Relaxed surfaces of GeVCoLi (F-43m)

Miller indices refer to the conventional cell with roughly a = 5.7 Å. A slab's termination, or an adsorbate's site, needn't be the most stable one. Unless it was free, the lattice is the bulk crystal's, which may come from another functional.

A (110) slab (6 Co, 6 Ge, 6 Li and 6 V atoms, net moment 5.3 μB), relaxed in r2SCAN:
24
Lattice="4.0602 0 0 0 5.7421 0 0 0 24.7106" pbc="T T F"
Li 2.03 4.731 6.005
V 0 2.793 7.298
Ge 0 5.603 7.322
Co 2.03 1.294 7.554
V 2.03 5.641 9.236
Li 0 1.397 9.317
Ge 2.03 2.898 9.28
Co 0 4.269 9.5
V 0 2.876 11.334
Li 2.03 4.327 11.33
Ge 0 0.035 11.368
Co 2.03 1.458 11.362
Ge 2.03 2.906 13.342
Co 0 4.329 13.349
V 2.03 0.005 13.377
Li 0 1.456 13.381
Co 2.03 1.398 15.211
Ge 0 0.027 15.43
Li 2.03 4.268 15.394
V 0 2.77 15.475
Co 0 4.165 17.157
Ge 2.03 2.732 17.388
V 2.03 5.664 17.412
Li 0 1.86 18.705

A (111) slab (4 Co, 4 Ge, 4 Li and 4 V atoms, net moment 3.2 μB), relaxed in r2SCAN with the first 6 atoms held:
16
Lattice="4.0602 0 0 -2.0301 3.5163 0 0 0 26.9919" pbc="T T F"
Co 0 0 11.424
Ge 0 2.344 12.253
Li 2.03 1.172 13.082
V 0 0 13.91
Co 0 2.344 14.739
Ge 2.03 1.172 15.568
V 0 2.344 7.398
Co 2.03 1.172 8.361
Ge 0 0 8.853
Li 0 2.344 9.79
V 2.03 1.172 10.598
Li 0 0 16.404
V 0 2.344 17.318
Co 2.03 1.172 17.933
Ge 0 0 18.874
Li 0 2.344 20.09

A (331) slab (8 Co, 8 Ge, 8 Li and 8 V atoms, net moment 6 μB), relaxed in r2SCAN with the first 12 atoms held:
32
Lattice="4.0602 0 0 2.0301 8.8491 0 0 0 24.7692" pbc="T T F"
Ge 4.06 6.52 10.573
Li 2.03 5.123 10.903
V 4.06 3.726 11.232
Co 2.03 2.329 11.561
Ge 4.06 0.931 11.891
Li 4.06 8.383 12.22
V 2.03 6.986 12.549
Co 4.06 5.589 12.879
Ge 2.03 4.192 13.208
Li 4.06 2.794 13.537
V 2.03 1.397 13.867
Co 0 0 14.196
Li 4.06 7.446 6.947
V 4.06 2.682 7.462
Co 2.03 1.306 7.94
Ge 2.03 8.693 7.997
V 2.03 6.036 8.611
Co 4.06 4.588 9.115
Ge 2.03 3.299 9.205
Li 4.06 1.796 9.643
V 2.03 0.319 9.863
Co 2.03 7.893 10.435
Ge 4.06 7.544 14.565
Li 2.03 6.056 14.816
V 4.06 4.57 15.25
Co 2.03 3.225 15.37
Ge 4.06 1.781 15.84
V 2.03 7.848 16.515
Co 4.06 6.383 16.596
Ge 2.03 5.153 17.099
Li 2.03 0.997 17.181
Li 4.06 3.715 17.856

A (100) slab (8 Co, 8 Ge, 8 Li and 8 V atoms, net moment 2 μB), relaxed in r2SCAN:
32
Lattice="5.7421 0 0 0 5.7421 0 0 0 26.0441" pbc="T T F"
Ge 0 0 7.464
Li 4.447 2.341 7.603
Li 1.295 3.401 7.603
V 2.871 0 7.667
Co 1.446 1.289 8.969
Co 4.296 4.453 8.969
V 2.871 2.871 10.049
V 0 0 10.14
Ge 0 2.871 10.11
Ge 2.871 0 10.297
Li 1.43 1.48 11.579
Li 4.313 4.262 11.579
Co 4.323 1.447 11.689
Co 1.419 4.295 11.689
Ge 0 0 13.022
V 2.871 0 13.024
V 0 2.871 13.021
Ge 2.871 2.871 13.022
Co 1.452 1.424 14.355
Co 4.29 4.318 14.355
Li 4.301 1.391 14.465
Li 1.442 4.351 14.465
Ge 0 2.871 15.747
Ge 2.871 0 15.935
V 2.871 2.871 15.904
V 0 0 15.996
Co 4.317 1.582 17.075
Co 1.425 4.16 17.075
Li 1.576 0.53 18.441
V 0 2.871 18.377
Li 4.166 5.212 18.441
Ge 2.871 2.871 18.58
